Relaxed structures from a DFT study of the fcc Cu(111) / L12 Al3Li(111) junction

They can include metastable forms and reference structures, such as a clean host or a free molecule. Learned potentials proposed many of the starting structures, and made any amorphous part.

The stack (Al60Cu95Li20), relaxed in r2SCAN under constraints:
175
Lattice="11.1686 0 0 -5.5843 9.6723 0 0 0 33" pbc="T T F"
Cu 9.699 0.17 6.5
Cu 5.29 0.679 6.5
Cu 0.882 1.188 6.5
Cu 7.642 1.697 6.5
Cu 3.233 2.206 6.5
Cu -1.176 2.715 6.5
Cu 5.584 3.224 6.5
Cu 1.176 3.733 6.5
Cu 7.936 4.242 6.5
Cu 3.527 4.751 6.5
Cu -0.882 5.26 6.5
Cu 5.878 5.769 6.5
Cu 1.47 6.279 6.5
Cu -2.939 6.788 6.5
Cu 3.821 7.297 6.5
Cu -0.588 7.806 6.5
Cu 6.172 8.315 6.5
Cu 1.763 8.824 6.5
Cu -2.645 9.333 6.5
Cu 8.23 0.339 8.545
Cu 3.821 0.848 8.545
Cu -0.588 1.358 8.545
Cu 6.172 1.867 8.545
Cu 1.763 2.376 8.545
Cu 8.523 2.885 8.545
Cu 4.115 3.394 8.545
Cu -0.294 3.903 8.545
Cu 6.466 4.412 8.545
Cu 2.057 4.921 8.545
Cu -2.351 5.43 8.545
Cu 4.409 5.939 8.545
Cu 0 6.448 8.545
Cu 6.76 6.957 8.545
Cu 2.351 7.466 8.545
Cu -2.057 7.975 8.545
Cu 4.703 8.485 8.545
Cu 0.294 8.994 8.545
Cu -4.115 9.503 8.545
Cu 6.767 0.525 10.589
Cu 2.347 1.03 10.571
Cu 9.103 1.545 10.592
Cu 4.705 2.033 10.589
Cu 0.287 2.553 10.582
Cu 7.045 3.066 10.591
Cu 2.641 3.575 10.58
Cu -1.756 4.079 10.582
Cu 4.99 4.573 10.588
Cu 0.586 5.1 10.578
Cu 7.355 5.607 10.572
Cu 2.942 6.111 10.582
Cu -1.468 6.627 10.582
Cu 5.308 7.12 10.564
Cu 0.879 7.639 10.58
Cu -3.524 8.171 10.566
Cu 3.23 8.655 10.572
Cu -1.161 9.172 10.59
Cu 5.564 9.67 10.565
Cu 9.653 0.184 12.62
Cu 0.844 1.162 12.581
Cu 3.224 2.235 12.603
Cu 1.158 3.761 12.623
Cu 7.958 4.259 12.608
Cu 3.517 4.768 12.648
Cu -0.871 5.282 12.634
Cu 5.888 5.739 12.611
Cu 1.474 6.285 12.627
Cu -2.959 6.851 12.589
Cu 3.877 7.297 12.585
Cu -0.593 7.803 12.645
Cu 6.171 8.33 12.603
Cu 1.75 8.832 12.602
Cu -2.616 9.381 12.614
Cu 5.326 0.68 12.667
Cu 7.63 1.76 12.666
Cu -1.168 2.73 12.653
Cu 5.548 3.205 12.663
Cu 1.694 2.316 14.544
Cu 6.529 4.316 14.637
Cu -2.391 5.565 14.576
Cu 6.665 6.924 14.647
Cu 2.477 7.498 14.551
Cu 8.109 0.38 14.656
Cu 3.877 0.967 14.665
Cu -0.615 1.323 14.686
Cu -0.297 3.947 14.738
Cu 2.029 4.92 14.728
Cu 4.451 5.929 14.693
Cu 0.058 6.434 14.729
Cu -2.072 8.042 14.691
Cu 4.715 8.589 14.672
Cu 0.278 8.897 14.731
Cu -4.027 9.475 14.65
Cu 6.165 1.874 14.841
Cu 8.622 2.95 14.76
Cu 4.041 3.465 14.754
Al 0.496 0.225 16.773
Al -0.824 2.586 16.808
Al 2.032 2.696 16.847
Al -2.159 4.93 16.839
Al 3.423 5.037 16.809
Al 1.863 7.422 16.828
Al 4.779 7.382 16.772
Al -3.53 7.498 16.77
Al -0.84 7.489 16.798
Li 9.004 0.128 16.884
Li 3.305 0.179 16.884
Al 6.19 0.248 16.885
Al 4.796 2.582 16.888
Al 7.521 2.599 16.889
Li 0.584 5.031 16.921
Li 6.188 5.107 16.883
Li 0.588 1.802 19.115
Al 8.963 1.8 19.14
Al 2.002 4.237 19.15
Al 4.773 4.222 19.145
Al 7.572 4.217 19.145
Li -2.206 6.635 19.11
Li 3.379 6.639 19.112
Al 6.189 6.659 19.131
Al 1.975 9.048 19.146
Al 4.78 9.029 19.129
Al -3.629 9.068 19.131
Al -0.809 9.058 19.137
Al 3.376 1.81 19.153
Li 6.174 1.803 19.197
Al -0.807 4.198 19.153
Al 0.558 6.649 19.154
Li 3.384 3.412 21.449
Li 8.971 3.41 21.447
Li 0.592 8.245 21.448
Li 6.176 8.247 21.441
Al 1.988 0.989 21.456
Al 4.779 0.987 21.464
Al 7.579 0.988 21.465
Al 10.371 0.985 21.451
Al 0.596 3.408 21.456
Al 6.177 3.416 21.466
Al -0.806 5.827 21.457
Al 1.991 5.833 21.455
Al 4.785 5.834 21.453
Al 7.572 5.832 21.452
Al -2.208 8.247 21.452
Al 3.39 8.246 21.454
Al 0.605 0.181 23.774
Li 3.397 0.181 23.774
Al 6.19 0.181 23.774
Li 8.982 0.181 23.774
Al -0.791 2.599 23.774
Al 2.001 2.599 23.774
Al 4.793 2.599 23.774
Al 7.586 2.599 23.774
Al -2.187 5.017 23.774
Li 0.605 5.017 23.774
Al 3.397 5.017 23.774
Li 6.19 5.017 23.774
Al -3.583 7.435 23.774
Al -0.791 7.435 23.774
Al 2.001 7.435 23.774
Al 4.793 7.435 23.774
Li 0.605 1.793 26.102
Al 3.397 1.793 26.102
Li 6.19 1.793 26.102
Al 8.982 1.793 26.102
Al -0.791 4.211 26.102
Al 2.001 4.211 26.102
Al 4.793 4.211 26.102
Al 7.586 4.211 26.102
Li -2.187 6.629 26.102
Al 0.605 6.629 26.102
Li 3.397 6.629 26.102
Al 6.19 6.629 26.102
Al -3.583 9.047 26.102
Al -0.791 9.047 26.102
Al 2.001 9.047 26.102
Al 4.793 9.047 26.102

The stack (Al60Cu95Li20), relaxed in r2SCAN under constraints:
175
Lattice="11.1686 0 0 -5.5843 9.6723 0 0 0 33" pbc="T T F"
Cu 9.699 0.17 6.5
Cu 5.29 0.679 6.5
Cu 0.882 1.188 6.5
Cu 7.642 1.697 6.5
Cu 3.233 2.206 6.5
Cu -1.176 2.715 6.5
Cu 5.584 3.224 6.5
Cu 1.176 3.733 6.5
Cu 7.936 4.242 6.5
Cu 3.527 4.751 6.5
Cu -0.882 5.26 6.5
Cu 5.878 5.769 6.5
Cu 1.47 6.279 6.5
Cu -2.939 6.788 6.5
Cu 3.821 7.297 6.5
Cu -0.588 7.806 6.5
Cu 6.172 8.315 6.5
Cu 1.763 8.824 6.5
Cu -2.645 9.333 6.5
Cu 8.23 0.339 8.545
Cu 3.821 0.848 8.545
Cu -0.588 1.358 8.545
Cu 6.172 1.867 8.545
Cu 1.763 2.376 8.545
Cu 8.523 2.885 8.545
Cu 4.115 3.394 8.545
Cu -0.294 3.903 8.545
Cu 6.466 4.412 8.545
Cu 2.057 4.921 8.545
Cu -2.351 5.43 8.545
Cu 4.409 5.939 8.545
Cu 0 6.448 8.545
Cu 6.76 6.957 8.545
Cu 2.351 7.466 8.545
Cu -2.057 7.975 8.545
Cu 4.703 8.485 8.545
Cu 0.294 8.994 8.545
Cu -4.115 9.503 8.545
Cu 6.75 0.512 10.581
Cu 2.351 1.034 10.585
Cu 9.111 1.533 10.573
Cu 4.712 2.044 10.586
Cu 0.285 2.534 10.581
Cu 7.065 3.062 10.577
Cu 2.649 3.568 10.572
Cu -1.76 4.083 10.583
Cu 5.004 4.586 10.579
Cu 0.601 5.085 10.573
Cu 7.341 5.602 10.582
Cu 2.944 6.132 10.57
Cu -1.47 6.619 10.576
Cu 5.298 7.135 10.597
Cu 0.869 7.632 10.565
Cu -3.519 8.154 10.588
Cu 3.228 8.667 10.574
Cu -1.181 9.178 10.587
Cu -5.568 9.667 10.584
Cu 9.734 0.189 12.588
Cu 7.633 1.693 12.608
Cu 3.262 2.233 12.624
Cu -1.198 2.74 12.628
Cu 5.633 3.232 12.628
Cu 1.165 3.691 12.605
Cu 7.945 4.261 12.642
Cu 3.517 4.793 12.575
Cu -0.834 5.27 12.611
Cu 1.475 6.29 12.61
Cu -2.949 6.776 12.607
Cu 3.826 7.357 12.634
Cu -0.614 7.821 12.614
Cu 1.724 8.801 12.594
Cu -2.66 9.401 12.639
Cu 5.282 0.691 12.657
Cu 0.878 1.186 12.662
Cu 5.859 5.769 12.651
Cu 6.211 8.308 12.666
Cu 8.273 0.244 14.524
Cu 4.185 3.52 14.573
Cu 1.985 4.843 14.589
Cu -2.212 5.457 14.634
Cu -2.16 8.028 14.581
Cu -0.623 1.471 14.681
Cu 6.185 1.834 14.737
Cu 1.865 2.322 14.696
Cu 8.432 2.851 14.68
Cu -0.275 3.897 14.706
Cu 6.514 4.423 14.746
Cu 4.327 6.022 14.668
Cu 0.023 6.555 14.685
Cu 6.773 6.851 14.733
Cu 2.374 7.447 14.716
Cu 4.79 8.556 14.704
Cu 0.271 8.997 14.708
Cu 3.865 0.895 14.785
Cu -4.146 9.515 14.811
Al 5.329 0.583 16.838
Al 8.079 0.722 16.825
Al 3.893 2.945 16.845
Al -1.549 3.018 16.788
Al -0.288 5.392 16.783
Al 5.344 5.42 16.788
Al 8.018 5.442 16.821
Al 2.639 5.54 16.772
Al 1.097 7.859 16.802
Al -0.235 0.546 16.854
Al 2.537 0.612 16.888
Li 6.73 3.041 16.91
Li 1.139 3.094 16.888
Li -1.604 7.807 16.892
Al -4.451 7.929 16.876
Li 3.879 7.882 16.883
Al -0.253 2.206 19.143
Al 5.332 2.206 19.144
Al 8.151 2.239 19.143
Li -1.649 4.635 19.11
Li 3.935 4.632 19.112
Al 1.158 4.654 19.125
Al -3.056 7.048 19.142
Al -0.241 7.027 19.133
Al 5.326 7.049 19.126
Al 2.519 7.068 19.138
Al -1.644 9.474 19.147
Li 1.141 9.472 19.128
Al 3.922 9.488 19.141
Al 2.534 2.211 19.155
Al 6.714 4.646 19.152
Li -4.434 9.469 19.184
Li 3.946 1.409 21.447
Li 9.527 1.409 21.446
Li 1.151 6.241 21.441
Li 6.733 6.243 21.444
Al 1.148 1.411 21.465
Al 6.74 1.408 21.453
Al -0.242 3.828 21.45
Al 2.547 3.828 21.451
Al 5.34 3.826 21.455
Al 8.135 3.829 21.455
Al -1.637 6.242 21.453
Al 3.935 6.243 21.45
Al -3.033 8.657 21.463
Al -0.241 8.655 21.455
Al 2.547 8.659 21.456
Al 5.336 8.657 21.456
Al -0.231 0.596 23.772
Al 2.561 0.596 23.772
Al 5.353 0.596 23.772
Al 8.145 0.596 23.772
Al -1.627 3.014 23.772
Li 1.165 3.014 23.772
Al 3.957 3.014 23.772
Li 6.749 3.014 23.772
Al -3.023 5.432 23.772
Al -0.231 5.432 23.772
Al 2.561 5.432 23.772
Al 5.353 5.432 23.772
Al -4.419 7.85 23.772
Li -1.627 7.85 23.772
Al 1.165 7.85 23.772
Li 3.957 7.85 23.772
Al -0.231 2.208 26.1
Al 2.561 2.208 26.1
Al 5.353 2.208 26.1
Al 8.145 2.208 26.1
Li -1.627 4.626 26.1
Al 1.165 4.626 26.1
Li 3.957 4.626 26.1
Al 6.749 4.626 26.1
Al -3.023 7.044 26.1
Al -0.231 7.044 26.1
Al 2.561 7.044 26.1
Al 5.353 7.044 26.1
Li -4.419 9.462 26.1
Al -1.627 9.462 26.1
Li 1.165 9.462 26.1
Al 3.957 9.462 26.1

The stack (Al60Cu95Li20), relaxed in r2SCAN under constraints:
175
Lattice="11.1686 0 0 -5.5843 9.6723 0 0 0 33" pbc="T T F"
Cu 9.699 0.17 6.5
Cu 5.29 0.679 6.5
Cu 0.882 1.188 6.5
Cu 7.642 1.697 6.5
Cu 3.233 2.206 6.5
Cu -1.176 2.715 6.5
Cu 5.584 3.224 6.5
Cu 1.176 3.733 6.5
Cu 7.936 4.242 6.5
Cu 3.527 4.751 6.5
Cu -0.882 5.26 6.5
Cu 5.878 5.769 6.5
Cu 1.47 6.279 6.5
Cu -2.939 6.788 6.5
Cu 3.821 7.297 6.5
Cu -0.588 7.806 6.5
Cu 6.172 8.315 6.5
Cu 1.763 8.824 6.5
Cu -2.645 9.333 6.5
Cu 8.23 0.339 8.545
Cu 3.821 0.848 8.545
Cu -0.588 1.358 8.545
Cu 6.172 1.867 8.545
Cu 1.763 2.376 8.545
Cu 8.523 2.885 8.545
Cu 4.115 3.394 8.545
Cu -0.294 3.903 8.545
Cu 6.466 4.412 8.545
Cu 2.057 4.921 8.545
Cu -2.351 5.43 8.545
Cu 4.409 5.939 8.545
Cu 0 6.448 8.545
Cu 6.76 6.957 8.545
Cu 2.351 7.466 8.545
Cu -2.057 7.975 8.545
Cu 4.703 8.485 8.545
Cu 0.294 8.994 8.545
Cu -4.115 9.503 8.545
Cu 11.163 0.002 10.575
Cu 6.761 0.528 10.581
Cu 2.361 1.018 10.575
Cu 9.116 1.526 10.585
Cu 4.693 2.042 10.577
Cu 0.296 2.563 10.574
Cu 7.056 3.06 10.579
Cu 2.642 3.57 10.592
Cu -1.762 4.07 10.574
Cu 4.998 4.588 10.581
Cu 0.581 5.109 10.577
Cu 7.345 5.609 10.583
Cu 2.953 6.106 10.582
Cu -1.484 6.616 10.583
Cu 5.293 7.145 10.579
Cu 0.881 7.641 10.571
Cu -3.522 8.153 10.591
Cu 3.221 8.644 10.576
Cu -1.161 9.168 10.577
Cu 9.661 0.126 12.613
Cu 5.289 0.717 12.635
Cu 0.882 1.207 12.566
Cu 7.664 1.722 12.638
Cu 3.206 2.214 12.643
Cu -1.168 2.714 12.629
Cu 5.572 3.218 12.605
Cu 1.156 3.802 12.63
Cu 7.951 4.253 12.61
Cu 3.542 4.741 12.649
Cu -0.908 5.254 12.629
Cu 5.859 5.823 12.612
Cu 1.513 6.303 12.599
Cu 3.832 7.3 12.646
Cu -0.6 7.778 12.602
Cu 6.189 8.35 12.641
Cu 1.729 8.861 12.61
Cu -2.584 9.333 12.628
Cu -2.964 6.797 12.655
Cu 6.444 4.457 14.531
Cu -0.615 1.232 14.571
Cu 1.642 2.474 14.622
Cu 0.115 6.367 14.584
Cu 2.359 7.624 14.636
Cu 0.155 8.962 14.613
Cu -3.987 9.601 14.596
Cu 8.197 0.374 14.726
Cu 6.255 1.898 14.698
Cu 8.551 2.952 14.723
Cu 4.149 3.328 14.722
Cu 2.125 4.958 14.73
Cu -2.375 5.467 14.733
Cu 4.373 5.909 14.74
Cu -2.057 7.909 14.735
Cu 4.769 8.451 14.744
Cu 3.838 0.903 14.752
Cu -0.339 3.89 14.751
Cu 6.724 6.992 14.759
Al 2.414 1.83 16.787
Al 5.101 1.935 16.829
Al 7.905 1.89 16.819
Al -0.351 2.034 16.788
Al -1.829 4.311 16.838
Al 3.74 4.404 16.843
Al -3.188 6.739 16.847
Al 2.333 6.663 16.814
Al -0.509 6.853 16.815
Al -4.713 9.143 16.807
Al 1.102 9.17 16.788
Li 6.561 4.315 16.902
Li 0.963 4.351 16.887
Al 5.183 6.785 16.859
Li -1.812 9.187 16.89
Li 3.76 9.205 16.888
Li 0.971 1.109 19.109
Al 3.766 1.119 19.149
Li 6.557 1.113 19.124
Al 9.354 1.124 19.123
Al -0.435 3.541 19.148
Al 2.366 3.519 19.12
Al 5.139 3.531 19.14
Al 7.961 3.51 19.136
Li -1.825 5.947 19.142
Al 0.949 5.965 19.139
Al 6.562 5.959 19.143
Al 2.367 8.342 19.14
Al -3.222 8.367 19.129
Al -0.397 8.383 19.135
Al 5.157 8.359 19.149
Li 3.768 5.946 19.151
Al 7.962 0.3 21.447
Al 10.753 0.301 21.448
Al 0.974 2.719 21.449
Li 3.766 2.721 21.44
Li 9.356 2.715 21.44
Al 2.372 5.135 21.448
Al -1.811 7.56 21.449
Li 0.978 7.557 21.443
Li 6.566 7.56 21.442
Al 2.377 0.304 21.451
Al 5.168 0.303 21.454
Al 6.563 2.72 21.453
Al -0.418 5.137 21.457
Al 5.168 5.136 21.456
Al 7.96 5.135 21.454
Al 3.769 7.557 21.458
Al -0.406 1.908 23.769
Al 2.387 1.908 23.769
Al 5.179 1.908 23.769
Al 7.971 1.908 23.769
Al -1.802 4.326 23.769
Li 0.99 4.326 23.769
Al 3.783 4.326 23.769
Li 6.575 4.326 23.769
Al -3.198 6.744 23.769
Al -0.406 6.744 23.769
Al 2.387 6.744 23.769
Al 5.179 6.744 23.769
Al -4.594 9.163 23.769
Li -1.802 9.163 23.769
Al 0.99 9.163 23.769
Li 3.783 9.163 23.769
Li 0.99 1.102 26.097
Al 3.783 1.102 26.097
Li 6.575 1.102 26.097
Al 9.367 1.102 26.097
Al -0.406 3.52 26.097
Al 2.387 3.52 26.097
Al 5.179 3.52 26.097
Al 7.971 3.52 26.097
Li -1.802 5.938 26.097
Al 0.99 5.938 26.097
Li 3.783 5.938 26.097
Al 6.575 5.938 26.097
Al -3.198 8.357 26.097
Al -0.406 8.357 26.097
Al 2.387 8.357 26.097
Al 5.179 8.357 26.097

The stack (Al60Cu94Li20), relaxed in r2SCAN under constraints:
174
Lattice="11.1686 0 0 -5.5843 9.6723 0 0 0 33" pbc="T T F"
Cu 9.699 0.17 6.5
Cu 5.29 0.679 6.5
Cu 0.882 1.188 6.5
Cu 7.642 1.697 6.5
Cu 3.233 2.206 6.5
Cu -1.176 2.715 6.5
Cu 5.584 3.224 6.5
Cu 1.176 3.733 6.5
Cu 7.936 4.242 6.5
Cu 3.527 4.751 6.5
Cu -0.882 5.26 6.5
Cu 5.878 5.769 6.5
Cu 1.47 6.279 6.5
Cu -2.939 6.788 6.5
Cu 3.821 7.297 6.5
Cu -0.588 7.806 6.5
Cu 6.172 8.315 6.5
Cu 1.763 8.824 6.5
Cu -2.645 9.333 6.5
Cu 8.23 0.339 8.545
Cu 3.821 0.848 8.545
Cu -0.588 1.358 8.545
Cu 6.172 1.867 8.545
Cu 1.763 2.376 8.545
Cu 8.523 2.885 8.545
Cu 4.115 3.394 8.545
Cu -0.294 3.903 8.545
Cu 6.466 4.412 8.545
Cu 2.057 4.921 8.545
Cu -2.351 5.43 8.545
Cu 4.409 5.939 8.545
Cu 0 6.448 8.545
Cu 6.76 6.957 8.545
Cu 2.351 7.466 8.545
Cu -2.057 7.975 8.545
Cu 4.703 8.485 8.545
Cu 0.294 8.994 8.545
Cu -4.115 9.503 8.545
Cu 11.153 0.022 10.569
Cu 6.751 0.511 10.603
Cu 2.366 1.012 10.574
Cu 9.088 1.528 10.574
Cu 4.714 2.036 10.586
Cu 0.291 2.553 10.562
Cu 7.056 3.065 10.581
Cu 2.636 3.55 10.569
Cu -1.745 4.084 10.568
Cu 4.986 4.578 10.567
Cu 0.589 5.118 10.574
Cu 7.36 5.607 10.565
Cu 2.936 6.11 10.583
Cu -1.473 6.639 10.587
Cu 5.284 7.148 10.565
Cu 0.877 7.653 10.604
Cu -3.533 8.156 10.584
Cu 3.218 8.653 10.584
Cu -1.17 9.167 10.604
Cu 5.873 5.786 12.542
Cu 9.663 0.169 12.616
Cu 0.925 1.22 12.581
Cu 7.603 1.712 12.642
Cu 3.256 2.201 12.622
Cu -1.193 2.683 12.584
Cu 5.59 3.259 12.624
Cu 1.135 3.781 12.585
Cu 7.997 4.249 12.601
Cu 3.477 4.71 12.604
Cu -0.886 5.305 12.621
Cu 1.479 6.322 12.643
Cu -2.969 6.802 12.629
Cu 3.828 7.292 12.623
Cu 6.143 8.395 12.605
Cu -2.632 9.319 12.645
Cu 5.286 0.681 12.69
Cu -0.585 7.828 12.694
Cu 1.746 8.842 12.69
Cu -0.454 1.282 14.579
Cu 1.77 2.551 14.589
Cu -0.442 3.843 14.589
Cu 6.61 4.516 14.568
Cu 4.408 5.78 14.568
Cu 6.6 7.058 14.577
Cu 8.24 0.43 14.702
Cu 3.75 0.834 14.708
Cu 6.119 1.945 14.715
Cu 8.513 2.851 14.709
Cu 4.151 3.364 14.727
Cu 2.018 4.966 14.713
Cu -2.335 5.495 14.728
Cu 0.057 6.409 14.704
Cu 2.434 7.495 14.712
Cu -2.092 7.908 14.723
Cu 4.645 8.492 14.728
Cu -4.068 9.537 14.712
Li 0.295 9.006 15.239
Al 1.654 1.642 16.772
Al 4.558 1.747 16.8
Al 7.322 1.691 16.797
Al 10 1.85 16.765
Al 0.426 4.19 16.768
Al 5.774 4.158 16.755
Al 7.352 6.504 16.756
Al 1.619 6.589 16.796
Al -1.122 6.659 16.802
Al 4.537 6.698 16.751
Al 3.047 8.954 16.798
Al -2.453 9.079 16.803
Li 3.096 4.174 16.856
Li 8.682 4.173 16.854
Li 5.886 9.007 16.855
Li 3.106 0.946 19.097
Al 5.901 0.936 19.065
Li 8.679 0.939 19.092
Al 0.278 0.962 19.093
Al 1.701 3.337 19.095
Al 4.497 3.348 19.097
Al -1.064 3.378 19.089
Al 7.276 3.36 19.076
Al -2.477 5.793 19.101
Li 0.305 5.788 19.093
Al 3.099 5.795 19.073
Li 5.891 5.782 19.06
Al -3.874 8.194 19.071
Al -1.089 8.22 19.07
Al 1.684 8.196 19.058
Al 4.478 8.207 19.099
Al 1.706 0.136 21.394
Al 4.503 0.136 21.401
Al 7.292 0.135 21.399
Al 10.084 0.136 21.405
Li 0.312 2.555 21.391
Al 3.105 2.555 21.405
Li 5.9 2.553 21.381
Al 8.69 2.558 21.396
Al -1.083 4.972 21.404
Al 1.711 4.97 21.396
Al 4.503 4.971 21.395
Al 7.294 4.975 21.398
Li -2.481 7.396 21.382
Al 0.311 7.393 21.401
Li 3.099 7.389 21.379
Al 5.893 7.39 21.396
Al 1.72 1.745 23.713
Al 4.513 1.745 23.713
Al 7.305 1.745 23.713
Al 10.097 1.745 23.713
Al 0.324 4.163 23.713
Li 3.116 4.163 23.713
Al 5.909 4.163 23.713
Li 8.701 4.163 23.713
Al -1.072 6.581 23.713
Al 1.72 6.581 23.713
Al 4.513 6.581 23.713
Al 7.305 6.581 23.713
Al -2.468 8.999 23.713
Li 0.324 8.999 23.713
Al 3.116 8.999 23.713
Li 5.909 8.999 23.713
Al 0.324 0.939 26.041
Li 3.116 0.939 26.041
Al 5.909 0.939 26.041
Li 8.701 0.939 26.041
Al -1.072 3.357 26.041
Al 1.72 3.357 26.041
Al 4.513 3.357 26.041
Al 7.305 3.357 26.041
Al -2.468 5.775 26.041
Li 0.324 5.775 26.041
Al 3.116 5.775 26.041
Li 5.909 5.775 26.041
Al -3.864 8.193 26.041
Al -1.072 8.193 26.041
Al 1.72 8.193 26.041
Al 4.513 8.193 26.041

The stack (Al60Cu94Li20), relaxed in r2SCAN under constraints:
174
Lattice="11.1686 0 0 -5.5843 9.6723 0 0 0 33" pbc="T T F"
Cu 9.699 0.17 6.5
Cu 5.29 0.679 6.5
Cu 0.882 1.188 6.5
Cu 7.642 1.697 6.5
Cu 3.233 2.206 6.5
Cu -1.176 2.715 6.5
Cu 5.584 3.224 6.5
Cu 1.176 3.733 6.5
Cu 7.936 4.242 6.5
Cu 3.527 4.751 6.5
Cu -0.882 5.26 6.5
Cu 5.878 5.769 6.5
Cu 1.47 6.279 6.5
Cu -2.939 6.788 6.5
Cu 3.821 7.297 6.5
Cu -0.588 7.806 6.5
Cu 6.172 8.315 6.5
Cu 1.763 8.824 6.5
Cu -2.645 9.333 6.5
Cu 8.23 0.339 8.545
Cu 3.821 0.848 8.545
Cu -0.588 1.358 8.545
Cu 6.172 1.867 8.545
Cu 1.763 2.376 8.545
Cu 8.523 2.885 8.545
Cu 4.115 3.394 8.545
Cu -0.294 3.903 8.545
Cu 6.466 4.412 8.545
Cu 2.057 4.921 8.545
Cu -2.351 5.43 8.545
Cu 4.409 5.939 8.545
Cu 0 6.448 8.545
Cu 6.76 6.957 8.545
Cu 2.351 7.466 8.545
Cu -2.057 7.975 8.545
Cu 4.703 8.485 8.545
Cu 0.294 8.994 8.545
Cu -4.115 9.503 8.545
Cu 7.318 5.602 10.55
Cu 0.021 0.013 10.586
Cu 6.751 0.519 10.575
Cu 2.348 1.055 10.608
Cu 9.113 1.519 10.554
Cu 4.716 2.034 10.631
Cu 0.28 2.553 10.575
Cu 7.043 3.071 10.585
Cu 2.643 3.57 10.582
Cu -1.772 4.081 10.56
Cu 4.977 4.557 10.609
Cu 0.599 5.117 10.554
Cu 2.931 6.122 10.578
Cu -1.458 6.62 10.563
Cu 5.274 7.125 10.561
Cu 0.862 7.667 10.595
Cu -3.531 8.156 10.558
Cu 3.237 8.656 10.567
Cu -1.201 9.162 10.615
Cu -2.93 6.761 12.525
Cu 9.738 0.142 12.606
Cu 7.67 1.752 12.572
Cu -1.25 2.711 12.587
Cu 1.123 3.76 12.572
Cu 7.941 4.324 12.594
Cu 3.448 4.805 12.646
Cu -0.834 5.231 12.579
Cu 5.812 5.765 12.603
Cu 1.461 6.357 12.621
Cu 3.803 7.311 12.634
Cu 6.156 8.242 12.591
Cu 1.822 8.89 12.618
Cu -2.785 9.373 12.642
Cu 5.313 0.6 12.669
Cu 0.823 1.269 12.7
Cu 3.282 2.303 12.674
Cu -0.637 7.755 12.705
Cu 5.649 3.248 12.768
Cu -2.026 5.567 14.627
Cu -3.47 7.663 14.642
Cu -1.52 9.117 14.645
Cu 7.116 0.905 14.712
Cu 2.37 1.311 14.681
Cu 9.754 1.298 14.728
Cu 4.83 1.821 14.699
Cu 8.225 3.179 14.708
Cu -0.408 3.555 14.676
Cu 2.085 3.761 14.742
Cu 6.726 5.098 14.737
Cu 5.178 6.96 14.723
Cu 0.811 8.281 14.701
Cu 3.364 8.697 14.739
Cu -5.104 9.424 14.663
Cu 4.45 4.263 14.773
Cu 0.384 5.87 14.763
Cu 2.788 6.274 14.76
Al 6.462 2.7 16.425
Al -1.61 7.294 16.394
Al 0.9 2.346 16.489
Al 5.331 0.112 16.612
Al 3.638 2.55 16.653
Li -3.18 9.602 16.702
Al 10.638 0.031 16.803
Al 9.363 2.52 16.811
Al 2.382 4.924 16.834
Al 8.047 4.928 16.782
Al 1.109 7.262 16.83
Al 3.809 7.307 16.834
Al 6.579 7.297 16.761
Li 7.986 0.094 16.861
Li -0.396 4.852 16.865
Li 5.198 5.02 16.918
Li 5.187 1.684 18.941
Li -0.38 1.674 19.037
Al 2.383 1.665 18.977
Al 1.001 4.063 19.048
Al 6.587 4.073 19.025
Li -3.173 6.527 19.016
Al -0.41 6.538 19.025
Al -4.583 8.921 19.043
Al -1.758 8.925 18.96
Al 7.973 1.691 19.054
Al -1.808 4.1 19.074
Al 3.776 4.07 19.062
Li 2.403 6.499 19.116
Al 5.194 6.526 19.113
Al 0.99 8.939 19.052
Al 3.795 8.913 19.102
Al 3.801 0.862 21.315
Li 2.398 3.269 21.341
Al -3.171 8.122 21.345
Li -0.399 8.121 21.337
Al 1.014 0.862 21.35
Al 6.582 0.869 21.357
Al 9.378 0.869 21.364
Al -0.395 3.281 21.364
Al 5.196 3.273 21.353
Li 7.981 3.285 21.351
Al -1.786 5.707 21.36
Al 0.995 5.696 21.358
Al 3.799 5.691 21.382
Al 6.597 5.69 21.362
Al 2.391 8.122 21.379
Li 5.204 8.122 21.369
Li 2.412 0.052 23.675
Al 5.204 0.052 23.675
Li 7.996 0.052 23.675
Al 10.788 0.052 23.675
Al 1.016 2.47 23.675
Al 3.808 2.47 23.675
Al 6.6 2.47 23.675
Al 9.392 2.47 23.675
Li -0.38 4.889 23.675
Al 2.412 4.889 23.675
Li 5.204 4.889 23.675
Al 7.996 4.889 23.675
Al -1.776 7.307 23.675
Al 1.016 7.307 23.675
Al 3.808 7.307 23.675
Al 6.6 7.307 23.675
Li -0.38 1.664 26.003
Al 2.412 1.664 26.003
Li 5.204 1.664 26.003
Al 7.996 1.664 26.003
Al -1.776 4.083 26.003
Al 1.016 4.083 26.003
Al 3.808 4.083 26.003
Al 6.6 4.083 26.003
Li -3.172 6.501 26.003
Al -0.38 6.501 26.003
Li 2.412 6.501 26.003
Al 5.204 6.501 26.003
Al -4.568 8.919 26.003
Al -1.776 8.919 26.003
Al 1.016 8.919 26.003
Al 3.808 8.919 26.003
